Relaxed structures from a DFT study of an adlayer of C2H5 on Al-terminated γ-TiAl(110)

They can include metastable forms and reference structures, such as a clean host or a free molecule. Learned potentials proposed many of the starting structures, and made any amorphous part.

A slab (Al48C24H60Ti36), relaxed in rev-vdW-DF2 with the first 48 atoms held:
168
Lattice="12.1905 0 0 -4.0635 11.2331 0 0 0 27.5" pbc="T T F"
Al 0 1.404 6
Al 4.064 1.404 6
Al 8.127 1.404 6
Al 0 4.212 6
Al 4.064 4.212 6
Al 8.127 4.212 6
Al 0 7.021 6
Al 4.064 7.021 6
Al 8.127 7.021 6
Al 0 9.829 6
Al 4.064 9.829 6
Al 8.127 9.829 6
Ti 2.032 0 7.404
Ti 6.095 0 7.404
Ti 10.159 0 7.404
Ti 2.032 2.808 7.404
Ti 6.095 2.808 7.404
Ti 10.159 2.808 7.404
Ti -2.032 5.617 7.404
Ti 2.032 5.617 7.404
Ti 6.095 5.617 7.404
Ti -2.032 8.425 7.404
Ti 2.032 8.425 7.404
Ti 6.095 8.425 7.404
Al 0 1.404 8.808
Al 4.064 1.404 8.808
Al 8.127 1.404 8.808
Al 0 4.212 8.808
Al 4.064 4.212 8.808
Al 8.127 4.212 8.808
Al 0 7.021 8.808
Al 4.064 7.021 8.808
Al 8.127 7.021 8.808
Al 0 9.829 8.808
Al 4.064 9.829 8.808
Al 8.127 9.829 8.808
Ti 2.032 0 10.212
Ti 6.095 0 10.212
Ti 10.159 0 10.212
Ti 2.032 2.808 10.212
Ti 6.095 2.808 10.212
Ti 10.159 2.808 10.212
Ti -2.032 5.617 10.212
Ti 2.032 5.617 10.212
Ti 6.095 5.617 10.212
Ti -2.032 8.425 10.212
Ti 2.032 8.425 10.212
Ti 6.095 8.425 10.212
Al 4.063 4.215 11.542
Al 8.14 9.828 11.536
Al -0.005 1.392 11.643
Al 8.119 1.384 11.631
Al -0.022 4.194 11.631
Al 8.138 4.213 11.608
Al -0.02 7.043 11.601
Al 8.162 7.018 11.63
Al 0.004 9.865 11.592
Al 4.088 1.439 11.682
Al 4.057 7.003 11.672
Al 4.053 9.794 11.679
Ti 10.148 2.747 13.005
Ti 1.978 2.811 13.035
Ti 1.895 5.609 13.017
Ti -1.977 5.669 12.996
Ti 6.139 8.328 12.971
Ti 1.962 8.389 12.978
Ti 6.068 11.199 12.996
Ti 6.151 0.048 13.084
Ti 2.054 0.058 13.066
Ti -1.981 8.494 13.077
Ti 6.202 2.845 13.16
Ti 6.223 5.606 13.168
Al 3.98 4.254 14.074
Al 8.011 9.818 14.106
Al 0.126 9.901 14.218
Al 8.38 4.224 14.278
Al 3.985 6.956 14.412
Al -0.235 1.373 14.606
Al 4.091 1.508 14.588
Al 8.252 7.068 14.635
Al 8.194 1.406 14.719
Al -0.208 7.01 14.714
H 5.344 8.832 14.702
C 6.076 9.699 14.814
H 5.388 10.611 14.809
H 1.441 3.259 14.896
C 2.085 4.208 14.913
H 1.351 5.097 14.87
H -2.304 8.998 15.008
H -2.384 10.885 14.985
H 5.922 3.333 15.142
Al -1.02 4.226 15.073
C -1.694 9.976 15.116
H 5.924 5.17 15.201
C 6.595 4.25 15.25
Al 2.526 10.434 15.529
C 6.656 9.55 16.23
H 1.608 1.137 16.327
C 2.684 4.273 16.334
H 7.749 9.763 16.293
H 3.747 3.961 16.372
C 3.993 7.439 16.368
H 4.197 8.524 16.418
C 0.552 1.383 16.51
H -2.32 7.532 16.47
H 4.665 0.38 16.631
H 9.862 1.145 16.552
C 4.566 1.476 16.599
H 5.614 1.824 16.563
H 9.172 5.981 16.639
C 8.891 7.045 16.604
H 1.146 8.016 16.615
H 6.549 8.518 16.571
C -1.421 10.011 16.636
C 8.773 1.037 16.697
H 0.572 2.47 16.659
C 7.039 4.179 16.728
H 2.639 5.291 16.732
H 1.084 6.289 16.693
C 0.431 7.177 16.668
H 2.962 7.341 16.733
H 4.567 11.178 16.768
H 7.834 3.441 16.865
H 5.959 6.647 16.862
H -0.516 9.454 16.888
H 2.167 3.594 17.022
H 6.202 10.237 16.957
H -1.293 11.038 16.983
H 10.541 3.009 17.104
C -1.166 4 17.081
H 7.412 5.146 17.075
H -2.25 9.568 17.206
H 10.198 4.713 17.253
C 4.955 6.714 17.301
H 6.201 3.889 17.385
H 4.634 5.683 17.507
C 2.322 10.237 17.546
H 1.29 9.873 17.701
H 6.338 0.069 17.814
C 0.097 0.753 17.829
H -3.905 10.891 17.83
C 3.962 1.888 17.947
H 2.875 1.726 18.006
C -0.292 7.233 18.022
C 8.354 7.43 17.986
H 11.253 1.018 18.094
C 8.405 1.601 18.079
H -1.065 6.465 18.118
H 8.156 8.507 18.093
H 7.324 1.746 18.223
H 4.14 2.948 18.184
H 0.54 4.897 18.173
H -0.783 8.192 18.22
H 8.887 2.571 18.274
C -0.201 4.098 18.274
H 7.422 6.914 18.254
H 5.053 7.219 18.278
H 0.35 3.166 18.439
H 4.302 9.706 18.378
H 3.069 8.453 18.581
C 3.229 9.538 18.564
H 0.733 1.087 18.669
H 4.419 1.307 18.768
H 0.426 7.079 18.848
H 9.088 7.174 18.77
H 8.744 0.92 18.879
H -0.757 4.295 19.207
H 3.018 9.915 19.58

A slab (Al48C26H65Ti36), relaxed in rev-vdW-DF2 with the first 48 atoms held:
175
Lattice="12.1905 0 0 -4.0635 11.2331 0 0 0 27.5" pbc="T T F"
Al 0 1.404 6
Al 4.064 1.404 6
Al 8.127 1.404 6
Al 0 4.212 6
Al 4.064 4.212 6
Al 8.127 4.212 6
Al 0 7.021 6
Al 4.064 7.021 6
Al 8.127 7.021 6
Al 0 9.829 6
Al 4.064 9.829 6
Al 8.127 9.829 6
Ti 2.032 0 7.404
Ti 6.095 0 7.404
Ti 10.159 0 7.404
Ti 2.032 2.808 7.404
Ti 6.095 2.808 7.404
Ti 10.159 2.808 7.404
Ti -2.032 5.617 7.404
Ti 2.032 5.617 7.404
Ti 6.095 5.617 7.404
Ti -2.032 8.425 7.404
Ti 2.032 8.425 7.404
Ti 6.095 8.425 7.404
Al 0 1.404 8.808
Al 4.064 1.404 8.808
Al 8.127 1.404 8.808
Al 0 4.212 8.808
Al 4.064 4.212 8.808
Al 8.127 4.212 8.808
Al 0 7.021 8.808
Al 4.064 7.021 8.808
Al 8.127 7.021 8.808
Al 0 9.829 8.808
Al 4.064 9.829 8.808
Al 8.127 9.829 8.808
Ti 2.032 0 10.212
Ti 6.095 0 10.212
Ti 10.159 0 10.212
Ti 2.032 2.808 10.212
Ti 6.095 2.808 10.212
Ti 10.159 2.808 10.212
Ti -2.032 5.617 10.212
Ti 2.032 5.617 10.212
Ti 6.095 5.617 10.212
Ti -2.032 8.425 10.212
Ti 2.032 8.425 10.212
Ti 6.095 8.425 10.212
Al 4.07 4.213 11.535
Al 8.142 9.83 11.526
Al -0.007 1.429 11.632
Al 8.113 1.384 11.642
Al 8.137 4.212 11.578
Al 8.153 7.026 11.628
Al -0.009 9.816 11.609
Al 4.083 1.392 11.659
Al -0.011 4.224 11.666
Al 4.051 7.031 11.665
Al 0.001 7.052 11.685
Al 4.043 9.805 11.682
Ti 10.155 0.013 12.961
Ti 1.999 0.068 13.035
Ti 2.025 2.797 12.984
Ti 10.151 2.783 12.978
Ti 2.026 5.624 12.967
Ti 6.188 5.584 13.042
Ti 6.099 8.372 12.966
Ti 6.141 2.817 13.078
Ti -2.015 5.669 13.085
Ti 2.097 11.232 13.083
Ti -2.027 8.466 13.151
Ti 2.041 8.414 13.269
Al 3.928 4.21 14.092
Al 7.999 9.856 14.09
Al 8.287 4.214 14.201
Al 0.025 10.004 14.202
Al 4.164 6.883 14.517
Al 8.057 1.445 14.636
Al -0.265 1.457 14.639
Al 4.072 1.458 14.623
Al 8.041 7.071 14.613
H 5.386 8.894 14.747
H 5.343 10.697 14.731
H 1.349 3.274 14.792
C 1.955 4.25 14.833
H 1.145 5.043 14.78
C 6.071 9.816 14.776
H 5.787 5.207 14.926
H -2.472 11.02 14.853
H 5.818 3.293 14.958
C 6.447 4.264 15.043
H 1.236 7.446 14.951
H -2.425 9.031 14.988
C -1.831 10.047 15.074
Al -1.37 4.071 15.258
Al -1.075 6.734 15.282
Al 2.996 9.892 15.441
C 1.833 8.138 15.621
H -0.116 8.848 16.11
H 2.419 7.459 16.248
H 7.819 9.716 16.181
C 6.71 9.855 16.166
H 3.56 3.923 16.344
C 2.53 4.328 16.256
H 5.827 6.802 16.373
H 1.075 10.093 16.418
H 1.456 1.448 16.527
C 4.751 6.996 16.496
C 0.903 8.991 16.476
H 8.53 0.079 16.635
C 8.559 1.174 16.606
H 9.64 1.372 16.568
C 4.615 1.538 16.635
C 0.372 1.623 16.623
H 5.275 2.411 16.558
C 6.738 4.292 16.552
H 2.568 5.367 16.581
C 8.448 7.175 16.64
H 9.251 7.929 16.616
H 4.69 8.089 16.617
C -1.821 10.238 16.607
H 6.53 10.816 16.649
H 5.346 0.712 16.69
H 8.996 6.22 16.667
H 0.293 2.717 16.751
H 7.362 3.443 16.825
H 7.254 5.213 16.83
H 6.346 9.037 16.791
H -1.144 11.052 16.874
H 9.942 2.846 17.043
H 1.941 3.746 16.979
H -2.815 10.505 16.976
C 10.296 3.866 17.206
H 5.817 4.237 17.155
H 9.365 4.462 17.219
H -1.521 9.341 17.151
C -0.76 6.814 17.317
H 0.895 8.761 17.547
H -1.589 6.165 17.617
C 3.337 9.752 17.551
H -1.043 7.794 17.729
H 0.704 5.274 17.785
C 4.292 6.393 17.83
H 1.383 6.898 17.814
H 2.811 8.822 17.799
C -0.128 1.02 17.944
C 7.968 1.645 17.945
H 2.913 2.155 17.93
H 4.337 5.297 17.86
H 2.659 10.563 17.876
C 3.885 1.645 17.988
H 6.87 1.605 17.958
C 0.485 6.315 18.04
C 7.805 7.321 18.028
H 8.082 11.159 18.005
H 11.008 1.26 18.144
H 3.265 6.673 18.101
H 8.26 2.671 18.203
H 6.984 6.616 18.212
H 7.413 8.33 18.219
H 5.256 10.587 18.334
H 3.696 0.661 18.443
H 5.115 8.832 18.456
C 4.547 9.768 18.5
C -1.305 3.896 18.623
H 4.496 2.203 18.72
H -0.255 3.579 18.674
H 4.926 6.748 18.661
H 8.321 1.022 18.781
H 0.451 1.414 18.797
H 8.563 7.134 18.811
H -1.365 4.891 19.08
H 0.353 6.355 19.136
H 10.32 3.216 19.284
H 4.188 9.863 19.539

A slab (Al48C26H65Ti36), relaxed in rev-vdW-DF2 with the first 48 atoms held:
175
Lattice="12.1905 0 0 -4.0635 11.2331 0 0 0 27.5" pbc="T T F"
Al 0 1.404 6
Al 4.064 1.404 6
Al 8.127 1.404 6
Al 0 4.212 6
Al 4.064 4.212 6
Al 8.127 4.212 6
Al 0 7.021 6
Al 4.064 7.021 6
Al 8.127 7.021 6
Al 0 9.829 6
Al 4.064 9.829 6
Al 8.127 9.829 6
Ti 2.032 0 7.404
Ti 6.095 0 7.404
Ti 10.159 0 7.404
Ti 2.032 2.808 7.404
Ti 6.095 2.808 7.404
Ti 10.159 2.808 7.404
Ti -2.032 5.617 7.404
Ti 2.032 5.617 7.404
Ti 6.095 5.617 7.404
Ti -2.032 8.425 7.404
Ti 2.032 8.425 7.404
Ti 6.095 8.425 7.404
Al 0 1.404 8.808
Al 4.064 1.404 8.808
Al 8.127 1.404 8.808
Al 0 4.212 8.808
Al 4.064 4.212 8.808
Al 8.127 4.212 8.808
Al 0 7.021 8.808
Al 4.064 7.021 8.808
Al 8.127 7.021 8.808
Al 0 9.829 8.808
Al 4.064 9.829 8.808
Al 8.127 9.829 8.808
Ti 2.032 0 10.212
Ti 6.095 0 10.212
Ti 10.159 0 10.212
Ti 2.032 2.808 10.212
Ti 6.095 2.808 10.212
Ti 10.159 2.808 10.212
Ti -2.032 5.617 10.212
Ti 2.032 5.617 10.212
Ti 6.095 5.617 10.212
Ti -2.032 8.425 10.212
Ti 2.032 8.425 10.212
Ti 6.095 8.425 10.212
Al 4.074 4.211 11.533
Al 8.143 9.825 11.527
Al -0.005 1.424 11.633
Al 8.118 1.384 11.642
Al 8.143 4.215 11.581
Al 8.16 7.028 11.642
Al -0.021 9.816 11.633
Al 4.078 1.387 11.661
Al -0.016 4.224 11.665
Al 4.055 7.031 11.654
Al -0.004 7.05 11.682
Al 4.049 9.809 11.672
Ti 2.027 5.629 12.944
Ti 10.162 0.005 12.961
Ti 2.022 2.798 12.973
Ti 10.152 2.782 12.977
Ti 6.186 5.576 13.036
Ti 6.092 8.375 12.963
Ti 6.162 0.001 13.078
Ti 1.984 0.071 13.073
Ti 6.143 2.817 13.062
Ti -2.009 5.663 13.123
Ti -2.024 8.437 13.182
Ti 2.05 8.416 13.212
Al 3.911 4.226 14.099
Al 8.021 9.833 14.089
Al 8.274 4.208 14.205
Al 0.048 10.045 14.236
Al 4.197 6.894 14.5
Al 8.068 1.44 14.632
Al -0.24 1.456 14.618
Al 4.065 1.508 14.613
Al 8.014 7.068 14.627
H 5.367 10.705 14.737
H 1.303 3.302 14.756
C 1.913 4.275 14.8
H 1.096 5.057 14.757
H 1.266 7.337 14.807
H 5.408 8.904 14.758
C 6.095 9.823 14.783
H 5.778 3.253 14.919
H 5.777 5.18 14.917
C 6.42 4.222 15.022
H -2.413 10.95 15
H -2.272 9.069 15.13
Al -1.422 3.99 15.297
C -1.713 10.072 15.274
Al -1.233 6.642 15.417
Al 2.965 9.846 15.407
C 1.867 7.998 15.51
H -0.104 8.613 16.038
H 2.455 7.301 16.117
H 3.59 4.03 16.248
C 2.518 4.335 16.207
H 7.853 9.794 16.181
C 6.737 9.866 16.172
H 5.836 6.753 16.37
C 0.916 8.772 16.4
H 1.049 9.883 16.373
H 1.469 1.561 16.472
H 5.63 1.722 16.534
C 6.67 4.194 16.538
C 4.765 6.98 16.482
H 8.492 0.041 16.615
C 8.537 1.136 16.614
H 9.622 1.322 16.593
C 4.579 1.404 16.622
C 0.379 1.665 16.596
H 2.475 5.352 16.595
H 4.739 8.074 16.605
H 8.93 6.185 16.687
C 8.387 7.145 16.664
H 9.192 7.902 16.661
H 6.513 10.809 16.672
H 4.662 0.315 16.761
H 0.243 2.75 16.758
H 7.319 3.356 16.785
H 6.414 9.021 16.783
C -1.707 10.251 16.811
H 2.023 3.655 16.914
H 7.146 5.117 16.875
H 2.43 0.077 17.061
H 9.75 2.864 17.054
H 5.736 4.069 17.106
C 10.195 3.843 17.239
H 9.32 4.516 17.268
H -0.889 9.742 17.326
H -2.634 9.866 17.261
C -0.86 6.765 17.432
H 0.943 8.517 17.462
C 3.288 9.692 17.509
H 2.787 8.746 17.744
H 0.544 5.141 17.784
H 4.327 5.288 17.837
H -1.707 6.187 17.817
C 4.273 6.384 17.804
H 1.318 6.718 17.767
H -1.045 7.784 17.804
H 2.584 10.482 17.833
C -0.063 0.988 17.899
C 3.992 1.972 17.922
H -3.972 11.136 17.904
H 6.862 1.426 18.019
C 7.949 1.575 17.967
H 2.91 1.8 18.028
H 4.144 3.057 18.022
H 3.236 6.657 18.047
H 11.065 1.161 18.12
C 0.405 6.191 18.063
C 7.739 7.263 18.053
H 8.142 2.627 18.208
H 6.951 6.521 18.234
H 7.301 8.253 18.246
H 5.202 10.54 18.294
H 5.061 8.79 18.436
C 4.492 9.725 18.465
H -0.356 3.454 18.689
C 10.79 3.79 18.654
H 4.881 6.743 18.652
H 8.388 1 18.798
H 0.502 1.383 18.762
H 4.475 1.514 18.803
H 8.505 7.109 18.836
H -1.44 4.764 19.156
H 0.364 6.229 19.166
H 10.214 3.091 19.286
H 4.127 9.834 19.502

A slab (Al48C26H65Ti36), relaxed in rev-vdW-DF2 with the first 48 atoms held:
175
Lattice="12.1905 0 0 -4.0635 11.2331 0 0 0 27.5" pbc="T T F"
Al 0 1.404 6
Al 4.064 1.404 6
Al 8.127 1.404 6
Al 0 4.212 6
Al 4.064 4.212 6
Al 8.127 4.212 6
Al 0 7.021 6
Al 4.064 7.021 6
Al 8.127 7.021 6
Al 0 9.829 6
Al 4.064 9.829 6
Al 8.127 9.829 6
Ti 2.032 0 7.404
Ti 6.095 0 7.404
Ti 10.159 0 7.404
Ti 2.032 2.808 7.404
Ti 6.095 2.808 7.404
Ti 10.159 2.808 7.404
Ti -2.032 5.617 7.404
Ti 2.032 5.617 7.404
Ti 6.095 5.617 7.404
Ti -2.032 8.425 7.404
Ti 2.032 8.425 7.404
Ti 6.095 8.425 7.404
Al 0 1.404 8.808
Al 4.064 1.404 8.808
Al 8.127 1.404 8.808
Al 0 4.212 8.808
Al 4.064 4.212 8.808
Al 8.127 4.212 8.808
Al 0 7.021 8.808
Al 4.064 7.021 8.808
Al 8.127 7.021 8.808
Al 0 9.829 8.808
Al 4.064 9.829 8.808
Al 8.127 9.829 8.808
Ti 2.032 0 10.212
Ti 6.095 0 10.212
Ti 10.159 0 10.212
Ti 2.032 2.808 10.212
Ti 6.095 2.808 10.212
Ti 10.159 2.808 10.212
Ti -2.032 5.617 10.212
Ti 2.032 5.617 10.212
Ti 6.095 5.617 10.212
Ti -2.032 8.425 10.212
Ti 2.032 8.425 10.212
Ti 6.095 8.425 10.212
Al -0.01 1.416 11.582
Al 8.124 1.375 11.641
Al -0.025 4.219 11.647
Al 4.064 4.217 11.588
Al 8.13 4.205 11.594
Al 8.146 6.996 11.623
Al 8.15 9.834 11.573
Al 4.06 1.387 11.673
Al -0.021 7.048 11.655
Al 4.092 7.053 11.656
Al -0.027 9.833 11.716
Al 4.08 9.813 11.663
Ti 2.01 5.685 12.879
Ti 6.15 -0.001 12.984
Ti 1.978 2.795 12.994
Ti 10.132 2.766 12.966
Ti -2.121 8.383 13.016
Ti 6.191 8.386 12.991
Ti 6.138 11.201 12.963
Ti 1.964 0.064 13.088
Ti 6.115 2.803 13.079
Ti -2.003 5.648 13.131
Ti 6.171 5.575 13.075
Ti 2.068 8.464 13.088
Al 8.276 4.174 14.229
Al 3.817 4.26 14.207
Al 8.209 9.851 14.246
Al -0.165 1.491 14.28
H 0.902 5.097 14.389
Al 4.169 6.939 14.468
H 1.087 7.388 14.466
Al 8.054 1.409 14.615
Al 4.01 1.49 14.586
H 1.204 3.385 14.673
C 1.762 4.408 14.718
Al 8.036 7.031 14.655
H 5.565 8.894 14.826
H 5.443 10.688 14.766
H 5.725 3.294 14.933
C 6.2 9.839 14.873
H 5.831 5.177 14.957
H -0.609 8.914 15.003
C 6.442 4.196 15.06
C 1.455 8.179 15.204
Al -1.413 3.959 15.31
Al -1.24 6.655 15.433
Al 2.672 9.93 15.371
H 0.482 10.161 15.382
C 0.305 9.082 15.62
Al 1.771 0.351 15.942
H 1.831 7.587 16.046
C 1.811 4.66 16.223
C 6.663 9.928 16.341
H 2.133 5.684 16.423
H 5.641 7.169 16.389
C 4.543 7.257 16.447
H 9.654 1.242 16.489
H 5.516 1.453 16.495
H -0.463 1.804 16.474
C 8.572 1.054 16.581
C 4.425 1.332 16.623
C 6.649 4.125 16.585
H 4.361 8.326 16.646
H 7.496 9.246 16.554
H 6.974 10.947 16.583
H 4.454 11.191 16.639
H 2.494 3.979 16.744
H 0.808 4.537 16.669
C 8.287 7.033 16.702
H 0.068 8.995 16.678
H 8.909 6.123 16.782
H 9.017 7.858 16.756
H -1.745 9.27 16.761
H 4.303 0.282 16.915
H 6.724 3.081 16.887
H 7.556 4.641 16.916
C 0.474 1.528 17.001
H 5.862 9.649 17.041
H 0.97 2.503 17.112
H 5.803 4.575 17.121
H 10.112 2.724 17.291
C 10.417 3.775 17.315
C -2.014 10.166 17.315
H 9.46 4.324 17.409
C -0.906 6.936 17.424
C 2.549 9.99 17.412
H 4.101 5.381 17.51
H 2.18 11.018 17.532
H 4.166 3.272 17.614
H 1.673 9.365 17.626
H -3.071 10.003 17.58
C 4.058 6.468 17.663
H -1.433 7.864 17.667
C 3.971 2.206 17.793
H -1.584 6.166 17.807
C 8.095 1.583 17.943
H 3.021 6.702 17.936
H 1.113 7.655 17.927
H 2.899 2.102 18.018
C 7.492 7.097 18.017
H 7.023 1.414 18.121
H 8.277 2.653 18.077
H 6.855 7.988 18.101
H 6.841 6.227 18.163
H 0.874 5.937 18.258
C 0.375 6.912 18.255
C 0.058 1.009 18.394
H 4.537 10.17 18.391
H 7.989 11.164 18.429
C 3.549 9.715 18.544
H -0.133 10.261 18.463
H 0.055 3.694 18.576
C -1.007 3.97 18.635
H 4.673 6.69 18.553
C -1.222 10.27 18.622
H 4.514 1.937 18.718
H 3.704 8.643 18.706
H 8.632 1.073 18.762
H 11.335 1.499 18.754
H 8.191 7.122 18.874
H -1.055 4.994 19.012
H 0.844 1.211 19.137
H -1.451 11.192 19.174
H 0.151 7.156 19.309
H -1.448 9.428 19.302
H 10.737 3.341 19.423
H 3.164 10.127 19.492

A slab (Al48C26H65Ti36), relaxed in rev-vdW-DF2 with the first 48 atoms held:
175
Lattice="12.1905 0 0 -4.0635 11.2331 0 0 0 27.5" pbc="T T F"
Al 0 1.404 6
Al 4.064 1.404 6
Al 8.127 1.404 6
Al 0 4.212 6
Al 4.064 4.212 6
Al 8.127 4.212 6
Al 0 7.021 6
Al 4.064 7.021 6
Al 8.127 7.021 6
Al 0 9.829 6
Al 4.064 9.829 6
Al 8.127 9.829 6
Ti 2.032 0 7.404
Ti 6.095 0 7.404
Ti 10.159 0 7.404
Ti 2.032 2.808 7.404
Ti 6.095 2.808 7.404
Ti 10.159 2.808 7.404
Ti -2.032 5.617 7.404
Ti 2.032 5.617 7.404
Ti 6.095 5.617 7.404
Ti -2.032 8.425 7.404
Ti 2.032 8.425 7.404
Ti 6.095 8.425 7.404
Al 0 1.404 8.808
Al 4.064 1.404 8.808
Al 8.127 1.404 8.808
Al 0 4.212 8.808
Al 4.064 4.212 8.808
Al 8.127 4.212 8.808
Al 0 7.021 8.808
Al 4.064 7.021 8.808
Al 8.127 7.021 8.808
Al 0 9.829 8.808
Al 4.064 9.829 8.808
Al 8.127 9.829 8.808
Ti 2.032 0 10.212
Ti 6.095 0 10.212
Ti 10.159 0 10.212
Ti 2.032 2.808 10.212
Ti 6.095 2.808 10.212
Ti 10.159 2.808 10.212
Ti -2.032 5.617 10.212
Ti 2.032 5.617 10.212
Ti 6.095 5.617 10.212
Ti -2.032 8.425 10.212
Ti 2.032 8.425 10.212
Ti 6.095 8.425 10.212
Al 4.073 4.211 11.534
Al 8.142 9.825 11.528
Al -0.007 1.424 11.633
Al 8.117 1.385 11.642
Al 8.142 4.215 11.582
Al 8.159 7.028 11.643
Al -0.022 9.815 11.632
Al 4.077 1.387 11.661
Al -0.018 4.224 11.665
Al 4.054 7.03 11.653
Al -0.006 7.05 11.683
Al 4.048 9.808 11.671
Ti 2.025 5.628 12.942
Ti 10.159 0.004 12.96
Ti 2.02 2.797 12.973
Ti 10.149 2.781 12.977
Ti 6.183 5.577 13.036
Ti 6.089 8.374 12.962
Ti 6.161 0.002 13.078
Ti 1.983 0.07 13.071
Ti 6.142 2.817 13.063
Ti -2.01 5.664 13.127
Ti -2.026 8.437 13.184
Ti 2.047 8.416 13.209
Al 3.906 4.225 14.101
Al 8.015 9.833 14.089
Al 8.271 4.21 14.206
Al 0.048 10.047 14.233
Al 4.191 6.893 14.499
Al 8.066 1.441 14.635
Al -0.246 1.453 14.619
Al 4.062 1.508 14.612
Al 8.008 7.07 14.628
H 1.084 5.053 14.748
H 5.355 10.704 14.731
H 1.296 3.3 14.752
C 1.904 4.274 14.797
H 1.259 7.331 14.797
H 5.4 8.903 14.754
C 6.086 9.823 14.78
H 5.775 3.255 14.92
H 5.773 5.181 14.915
C 6.417 4.223 15.022
H -2.418 10.95 14.992
H -2.276 9.067 15.125
Al -1.427 3.982 15.296
C -1.717 10.072 15.264
Al -1.251 6.632 15.434
Al 2.952 9.842 15.406
C 1.855 7.991 15.505
H -0.122 8.594 16.028
H 2.443 7.294 16.112
C 2.498 4.337 16.208
H 7.836 9.788 16.186
C 6.721 9.87 16.172
H 3.571 4.038 16.255
H 5.825 6.756 16.373
C 0.897 8.758 16.392
H 1.024 9.87 16.366
H 1.46 1.556 16.475
H 5.626 1.734 16.531
C 6.663 4.198 16.54
C 4.753 6.981 16.481
H 8.483 0.039 16.617
C 8.529 1.135 16.62
H 9.614 1.323 16.607
C 4.578 1.407 16.62
C 0.37 1.658 16.598
H 2.448 5.354 16.594
H 4.725 8.075 16.605
H 8.92 6.201 16.693
C 8.373 7.159 16.667
H 9.174 7.92 16.665
H 6.503 10.818 16.665
H 4.671 0.318 16.759
H 0.231 2.743 16.761
H 7.306 3.356 16.791
H 6.387 9.032 16.787
C -1.712 10.252 16.8
H 2.002 3.655 16.912
H 7.144 5.119 16.876
H 2.447 0.077 17.049
H 9.69 2.891 17.037
H 5.726 4.08 17.105
C 10.171 3.85 17.233
H -2.649 9.889 17.247
H 9.321 4.553 17.261
H -0.908 9.725 17.318
C -0.881 6.761 17.452
H 0.924 8.502 17.454
C 3.265 9.691 17.507
H 2.763 8.745 17.741
H 0.522 5.135 17.804
H 4.307 5.288 17.834
H -1.73 6.191 17.843
C 4.256 6.384 17.802
H 1.297 6.711 17.791
H -1.06 7.784 17.816
H 2.561 10.481 17.829
C -0.072 0.979 17.9
C 3.986 1.972 17.918
H -3.981 11.128 17.905
H 6.846 1.415 18.018
C 7.932 1.569 17.971
H 2.904 1.796 18.023
H 4.134 3.057 18.018
H 3.22 6.659 18.043
H 11.056 1.152 18.121
C 0.382 6.185 18.084
C 7.721 7.274 18.054
H 8.12 2.622 18.215
H 6.938 6.525 18.234
H 7.273 8.26 18.244
H 5.181 10.534 18.294
H 5.033 8.785 18.441
C 4.467 9.723 18.467
C 10.763 3.771 18.648
H -0.383 3.436 18.681
H 4.863 6.741 18.652
H 8.371 0.996 18.803
H 0.492 1.374 18.764
H 4.469 1.517 18.801
H 8.485 7.128 18.839
H -1.469 4.737 19.166
H 0.339 6.221 19.187
H 10.186 3.062 19.267
H 4.101 9.836 19.502
